Relaxed structures: Fm-3m Ag(110) on Pnma CaZrO3(010)

8 cells of Ag(110) on 3 of CaZrO3(010), with [1-10] along [100]; the film is strained by +2.4% and −0.1% in the plane and −0.8% along its normal. The learned potential PET-MAD placed the film on the substrate, for up to three pairs of terminations. DFT then relaxed up to 6 Å on each side of the interface, with the rest of the substrate held and the rest of the film rigid, and the same atoms of each slab alone.

The interface (Ag64Ca30O90Zr30), relaxed in r2SCAN+rVV10:
214
Lattice="0 5.7655 0 -16.7159 0 0 0 0 44.8" pbc="T T F"
O -13.395 2.58 7.295
O -7.823 2.58 7.295
O -2.251 2.58 7.295
O -11.679 5.459 7.295
O -6.107 5.459 7.295
O -0.535 5.459 7.295
Ca -13.787 0.346 7.473
Ca -8.215 0.346 7.473
Ca -2.643 0.346 7.473
Ca -11.284 3.229 7.474
Ca -5.712 3.229 7.474
Ca -0.14 3.229 7.474
O -15.671 1.763 8.814
O -10.099 1.763 8.814
O -4.527 1.763 8.814
O -14.975 4.645 8.812
O -9.403 4.645 8.812
O -3.831 4.645 8.812
Zr -16.695 0.01 9.23
Zr -11.123 0.01 9.23
Zr -5.551 0.01 9.23
Zr -13.949 2.892 9.23
Zr -8.377 2.892 9.23
Zr -2.805 2.892 9.23
O -12.893 1.065 9.653
O -7.321 1.065 9.653
O -1.749 1.065 9.653
O -12.177 3.946 9.65
O -6.605 3.946 9.65
O -1.034 3.946 9.65
O -16.119 0.247 11.273
O -10.547 0.247 11.273
O -4.976 0.247 11.273
Ca -11.202 2.579 11.278
Ca -5.63 2.579 11.278
Ca -0.058 2.579 11.278
O -14.526 3.131 11.272
O -8.954 3.131 11.272
O -3.382 3.131 11.272
Ca -13.873 5.461 11.278
Ca -8.301 5.461 11.278
Ca -2.729 5.461 11.278
O -12.834 1.151 12.802
O -7.261 1.151 12.802
O -1.69 1.151 12.802
O -12.24 4.034 12.802
O -6.668 4.034 12.802
O -1.096 4.034 12.802
Zr -11.144 0 13.256
Zr -5.572 0 13.256
Zr 0 0 13.256
Zr -13.93 2.883 13.256
Zr -8.358 2.883 13.256
Zr -2.786 2.883 13.256
O -15.619 1.732 13.711
O -10.047 1.732 13.711
O -4.476 1.732 13.711
O -15.026 4.615 13.711
O -9.454 4.615 13.711
O -3.882 4.615 13.711
Ca -14.005 0.302 15.256
Ca -8.433 0.302 15.256
Ca -2.861 0.302 15.256
O -13.332 2.644 15.256
O -7.761 2.644 15.256
O -2.189 2.644 15.256
Ca -16.641 3.185 15.256
Ca -11.069 3.185 15.256
Ca -5.497 3.185 15.256
O -11.741 5.527 15.256
O -6.169 5.527 15.256
O -0.597 5.527 15.256
O -15.619 1.732 16.802
O -10.047 1.732 16.802
O -4.476 1.732 16.802
O -15.026 4.615 16.802
O -9.454 4.615 16.802
O -3.882 4.615 16.802
Zr -11.144 0 17.256
Zr -5.572 0 17.256
Zr 0 0 17.256
Zr -13.93 2.883 17.256
Zr -8.358 2.883 17.256
Zr -2.786 2.883 17.256
O -12.834 1.151 17.71
O -7.261 1.151 17.71
O -1.69 1.151 17.71
O -12.24 4.034 17.71
O -6.668 4.034 17.71
O -1.096 4.034 17.71
O -16.119 0.239 19.255
O -10.546 0.239 19.255
O -4.975 0.239 19.255
Ca -11.219 2.581 19.255
Ca -5.647 2.581 19.255
Ca -0.075 2.581 19.255
O -14.527 3.122 19.255
O -8.955 3.122 19.255
O -3.383 3.122 19.255
Ca -13.855 5.464 19.255
Ca -8.283 5.464 19.255
Ca -2.711 5.464 19.255
O -12.821 1.158 20.799
O -7.239 1.171 20.759
O -1.667 1.175 20.767
O -1.109 4.041 20.799
O -12.262 4.059 20.765
O -6.69 4.053 20.759
Zr -13.935 2.878 21.235
Zr -8.356 2.868 21.238
Zr -2.799 2.866 21.248
Zr -11.131 5.748 21.248
Zr -16.71 5.76 21.236
Zr -5.574 5.751 21.237
O -15.617 1.736 21.704
O -10.038 1.722 21.718
O -4.475 1.721 21.715
O -15.027 4.619 21.703
O -9.455 4.603 21.717
O -3.891 4.605 21.717
O -7.74 2.649 23.24
O -13.284 2.67 23.233
O -6.195 5.527 23.237
O -0.639 5.553 23.234
Ca -13.986 0.265 23.298
Ca -8.492 0.266 23.345
O -2.228 2.644 23.28
Ca -16.66 3.147 23.3
Ca -5.44 3.149 23.34
O -11.701 5.526 23.282
Ca -2.922 0.254 23.358
Ca -11 3.137 23.36
O -15.519 1.603 24.687
O -15.126 4.486 24.687
O -9.953 1.581 24.777
O -4.381 1.572 24.791
O -9.549 4.454 24.799
O -3.977 4.464 24.769
Zr -0.026 0.02 25.128
Zr -13.9 2.903 25.124
Zr -11.19 0.007 25.235
Zr -5.695 0.004 25.179
Zr -8.23 2.886 25.186
Zr -2.744 2.89 25.231
O -7.355 1.049 25.538
O -12.873 1.108 25.509
O -6.57 3.932 25.545
O -1.06 3.991 25.505
O -1.651 1.137 25.597
O -12.283 4.022 25.607
Ag -13.234 1.277 27.742
Ag -9.086 1.29 27.676
Ag -4.9 4.166 27.674
Ag -0.744 4.156 27.743
Ag -4.841 1.326 27.758
Ag -0.815 1.303 27.767
Ag -13.169 4.193 27.766
Ag -9.142 4.213 27.751
Ag -15.322 2.742 28.957
Ag -7.02 2.756 28.998
Ag -15.373 5.626 28.956
Ag -6.966 5.639 28.998
Ag -11.133 2.731 29.071
Ag -2.842 2.771 29.059
Ag -2.852 5.608 29.069
Ag -11.139 5.656 29.062
Ag -13.267 1.315 30.489
Ag -9.051 1.309 30.502
Ag -4.921 1.323 30.529
Ag -0.718 1.32 30.497
Ag -13.263 4.204 30.498
Ag -9.06 4.206 30.527
Ag -4.932 4.191 30.5
Ag -0.714 4.198 30.489
Ag -15.348 2.761 31.902
Ag -11.169 2.76 31.913
Ag -6.993 2.76 31.911
Ag -2.809 2.763 31.917
Ag -15.349 5.644 31.902
Ag -11.172 5.646 31.918
Ag -6.988 5.642 31.911
Ag -2.811 5.642 31.912
Ag -13.259 1.321 33.35
Ag -9.08 1.321 33.35
Ag -4.901 1.321 33.35
Ag -0.722 1.321 33.35
Ag -13.259 4.204 33.35
Ag -9.08 4.204 33.35
Ag -4.901 4.204 33.35
Ag -0.722 4.204 33.35
Ag -15.349 2.765 34.751
Ag -11.17 2.765 34.751
Ag -6.991 2.765 34.751
Ag -2.812 2.765 34.751
Ag -15.349 5.648 34.751
Ag -11.17 5.648 34.751
Ag -6.991 5.648 34.751
Ag -2.812 5.648 34.751
Ag -13.261 1.321 36.251
Ag -9.082 1.321 36.251
Ag -4.903 1.321 36.251
Ag -0.724 1.321 36.251
Ag -13.261 4.204 36.251
Ag -9.082 4.204 36.251
Ag -4.903 4.204 36.251
Ag -0.724 4.204 36.251
Ag -15.352 2.762 37.534
Ag -11.174 2.762 37.534
Ag -6.995 2.762 37.534
Ag -2.816 2.762 37.534
Ag -15.352 5.644 37.534
Ag -11.174 5.644 37.534
Ag -6.995 5.644 37.534
Ag -2.816 5.644 37.534

The strained slab of Fm-3m Ag(110) alone (Ag64), relaxed in r2SCAN+rVV10:
64
Lattice="0 5.7655 0 -16.7159 0 0 0 0 23.04" pbc="T T F"
Ag -13.252 1.331 6.618
Ag -9.084 1.332 6.618
Ag -4.9 1.331 6.615
Ag -0.724 1.33 6.616
Ag -13.254 4.213 6.617
Ag -9.081 4.213 6.617
Ag -4.897 4.215 6.619
Ag -0.728 4.214 6.616
Ag -15.349 2.774 7.895
Ag -11.167 2.773 7.903
Ag -6.987 2.772 7.897
Ag -2.81 2.772 7.904
Ag -15.345 5.656 7.896
Ag -11.167 5.654 7.904
Ag -6.991 5.656 7.897
Ag -2.809 5.657 7.903
Ag -13.259 1.333 9.406
Ag -9.076 1.333 9.407
Ag -4.9 1.333 9.405
Ag -0.717 1.333 9.405
Ag -13.258 4.215 9.406
Ag -9.075 4.215 9.405
Ag -4.9 4.217 9.407
Ag -0.716 4.215 9.406
Ag -15.344 2.773 10.798
Ag -11.165 2.773 10.798
Ag -6.986 2.773 10.8
Ag -2.808 2.773 10.798
Ag -15.345 5.656 10.798
Ag -11.165 5.656 10.799
Ag -6.987 5.655 10.799
Ag -2.807 5.656 10.799
Ag -13.254 1.33 12.24
Ag -9.075 1.33 12.24
Ag -4.896 1.33 12.24
Ag -0.717 1.33 12.24
Ag -13.254 4.213 12.24
Ag -9.075 4.213 12.24
Ag -4.896 4.213 12.24
Ag -0.717 4.213 12.24
Ag -15.344 2.775 13.641
Ag -11.165 2.775 13.641
Ag -6.986 2.775 13.641
Ag -2.807 2.775 13.641
Ag -15.344 5.657 13.641
Ag -11.165 5.657 13.641
Ag -6.986 5.657 13.641
Ag -2.807 5.657 13.641
Ag -13.256 1.33 15.141
Ag -9.077 1.33 15.141
Ag -4.898 1.33 15.141
Ag -0.719 1.33 15.141
Ag -13.256 4.213 15.141
Ag -9.077 4.213 15.141
Ag -4.898 4.213 15.141
Ag -0.719 4.213 15.141
Ag -15.348 2.771 16.424
Ag -11.169 2.771 16.424
Ag -6.99 2.771 16.424
Ag -2.811 2.771 16.424
Ag -15.348 5.653 16.424
Ag -11.169 5.653 16.424
Ag -6.99 5.653 16.424
Ag -2.811 5.653 16.424

The interface (Ag64Ca30O90Zr30), relaxed in r2SCAN+rVV10:
214
Lattice="0 5.7655 0 -16.7159 0 0 0 0 44.8" pbc="T T F"
O -12.869 1.101 7.189
O -7.297 1.101 7.189
O -1.725 1.101 7.189
O -12.204 3.982 7.187
O -6.632 3.982 7.187
O -1.06 3.982 7.187
Zr -11.269 0.007 7.612
Zr -5.697 0.007 7.612
Zr -0.125 0.007 7.612
Zr -13.806 2.891 7.612
Zr -8.234 2.891 7.612
Zr -2.662 2.891 7.612
O -15.526 1.575 7.968
O -9.954 1.575 7.968
O -4.382 1.575 7.968
O -15.12 4.459 7.968
O -9.548 4.459 7.968
O -3.976 4.459 7.968
Ca -14.069 0.253 9.407
Ca -8.497 0.253 9.407
Ca -2.925 0.253 9.407
Ca -16.578 3.135 9.409
Ca -11.006 3.135 9.409
Ca -5.434 3.135 9.409
O -13.306 2.646 9.524
O -7.735 2.646 9.524
O -2.163 2.646 9.524
O -11.767 5.529 9.524
O -6.195 5.529 9.524
O -0.623 5.529 9.524
O -15.612 1.714 11.048
O -10.04 1.714 11.048
O -4.468 1.714 11.048
O -15.034 4.597 11.048
O -9.462 4.597 11.048
O -3.89 4.597 11.048
Zr -13.934 2.864 11.532
Zr -8.362 2.864 11.532
Zr -2.79 2.864 11.532
Zr -16.712 5.747 11.533
Zr -11.14 5.747 11.533
Zr -5.568 5.747 11.533
O -12.834 1.151 11.976
O -7.261 1.151 11.976
O -1.69 1.151 11.976
O -12.24 4.034 11.976
O -6.668 4.034 11.976
O -1.096 4.034 11.976
O -16.119 0.239 13.521
O -10.546 0.239 13.521
O -4.975 0.239 13.521
Ca -11.219 2.581 13.521
Ca -5.647 2.581 13.521
Ca -0.075 2.581 13.521
O -14.527 3.122 13.521
O -8.955 3.122 13.521
O -3.383 3.122 13.521
Ca -13.855 5.464 13.521
Ca -8.283 5.464 13.521
Ca -2.711 5.464 13.521
O -12.834 1.151 15.067
O -7.261 1.151 15.067
O -1.69 1.151 15.067
O -12.24 4.034 15.067
O -6.668 4.034 15.067
O -1.096 4.034 15.067
Zr -11.144 0 15.521
Zr -5.572 0 15.521
Zr 0 0 15.521
Zr -13.93 2.883 15.521
Zr -8.358 2.883 15.521
Zr -2.786 2.883 15.521
O -15.619 1.732 15.975
O -10.047 1.732 15.975
O -4.476 1.732 15.975
O -15.026 4.615 15.975
O -9.454 4.615 15.975
O -3.882 4.615 15.975
Ca -14.005 0.302 17.52
Ca -8.433 0.302 17.52
Ca -2.861 0.302 17.52
O -13.332 2.644 17.52
O -7.761 2.644 17.52
O -2.189 2.644 17.52
Ca -16.641 3.185 17.52
Ca -11.069 3.185 17.52
Ca -5.497 3.185 17.52
O -11.741 5.527 17.52
O -6.169 5.527 17.52
O -0.597 5.527 17.52
O -15.619 1.732 19.066
O -10.047 1.732 19.066
O -4.476 1.732 19.066
O -15.026 4.615 19.066
O -9.454 4.615 19.066
O -3.882 4.615 19.066
Zr -11.144 0 19.52
Zr -5.572 0 19.52
Zr 0 0 19.52
Zr -13.93 2.883 19.52
Zr -8.358 2.883 19.52
Zr -2.786 2.883 19.52
O -12.834 1.151 19.974
O -7.261 1.151 19.974
O -1.69 1.151 19.974
O -12.24 4.034 19.974
O -6.668 4.034 19.974
O -1.096 4.034 19.974
O -16.122 0.237 21.523
O -10.553 0.245 21.52
O -4.962 0.247 21.5
Ca -11.206 2.596 21.524
Ca -5.636 2.582 21.476
Ca -0.068 2.562 21.49
O -14.526 3.128 21.522
O -8.958 3.124 21.514
O -3.387 3.127 21.504
Ca -8.297 5.45 21.493
Ca -13.869 5.481 21.518
Ca -2.716 5.46 21.477
O -7.292 1.111 23.034
O -1.057 3.986 23.036
O -1.752 1.096 23.059
O -6.604 3.982 23.059
O -12.859 1.103 23.156
O -12.224 3.99 23.161
Zr -11.069 0.011 23.546
Zr -5.601 0.03 23.492
Zr -14 2.89 23.54
Zr -2.749 2.913 23.506
Zr -0.042 0.017 23.579
Zr -8.332 2.905 23.569
O -3.891 4.597 23.949
O -9.352 4.677 23.946
O -4.46 1.714 23.953
O -15.704 1.767 23.964
O -10.059 1.771 24
O -15.041 4.628 24.028
Ca -5.537 3.265 25.234
Ca -13.747 0.302 25.293
Ca -2.859 0.388 25.259
Ca -11.331 3.188 25.317
Ca -8.291 0.387 25.447
O -7.647 2.564 25.437
Ca -0.029 3.265 25.441
O -13.48 2.576 25.513
O -2.189 2.589 25.462
O -0.742 5.437 25.457
O -11.587 5.463 25.512
O -6.136 5.483 25.46
Ag -14.423 2.431 27.673
Ag -2.057 2.401 27.73
Ag -10.518 5.317 27.666
Ag -6.14 5.284 27.725
Ag -1.792 5.249 27.815
Ag -6.332 2.356 27.891
Ag -10.307 2.383 27.953
Ag -14.592 5.257 27.976
Ag -4.064 0.928 29.028
Ag -4.104 3.828 29.028
Ag -8.316 0.885 29.123
Ag -16.59 1.01 29.106
Ag -12.473 0.963 29.145
Ag -16.594 3.766 29.13
Ag -12.433 3.836 29.145
Ag -8.309 3.89 29.099
Ag -2.02 2.387 30.526
Ag -6.166 5.273 30.523
Ag -14.523 2.397 30.556
Ag -6.18 2.388 30.604
Ag -10.381 5.277 30.552
Ag -2 5.268 30.559
Ag -10.353 2.392 30.668
Ag -14.546 5.276 30.679
Ag -8.258 0.941 31.995
Ag -4.087 0.947 31.973
Ag -16.648 0.96 31.987
Ag -12.448 0.953 32.008
Ag -16.647 3.826 31.997
Ag -12.449 3.834 32.009
Ag -8.258 3.845 31.985
Ag -4.086 3.835 31.973
Ag -14.539 2.394 33.435
Ag -10.36 2.394 33.435
Ag -6.181 2.394 33.435
Ag -2.002 2.394 33.435
Ag -14.539 5.276 33.435
Ag -10.36 5.276 33.435
Ag -6.181 5.276 33.435
Ag -2.002 5.276 33.435
Ag -16.63 0.955 34.836
Ag -12.451 0.955 34.836
Ag -8.272 0.955 34.836
Ag -4.093 0.955 34.836
Ag -16.63 3.838 34.836
Ag -12.451 3.838 34.836
Ag -8.272 3.838 34.836
Ag -4.093 3.838 34.836
Ag -14.541 2.394 36.336
Ag -10.363 2.394 36.336
Ag -6.184 2.394 36.336
Ag -2.005 2.394 36.336
Ag -14.541 5.277 36.336
Ag -10.363 5.277 36.336
Ag -6.184 5.277 36.336
Ag -2.005 5.277 36.336
Ag -16.633 0.952 37.619
Ag -12.454 0.952 37.619
Ag -8.275 0.952 37.619
Ag -4.096 0.952 37.619
Ag -16.633 3.834 37.619
Ag -12.454 3.834 37.619
Ag -8.275 3.834 37.619
Ag -4.096 3.834 37.619
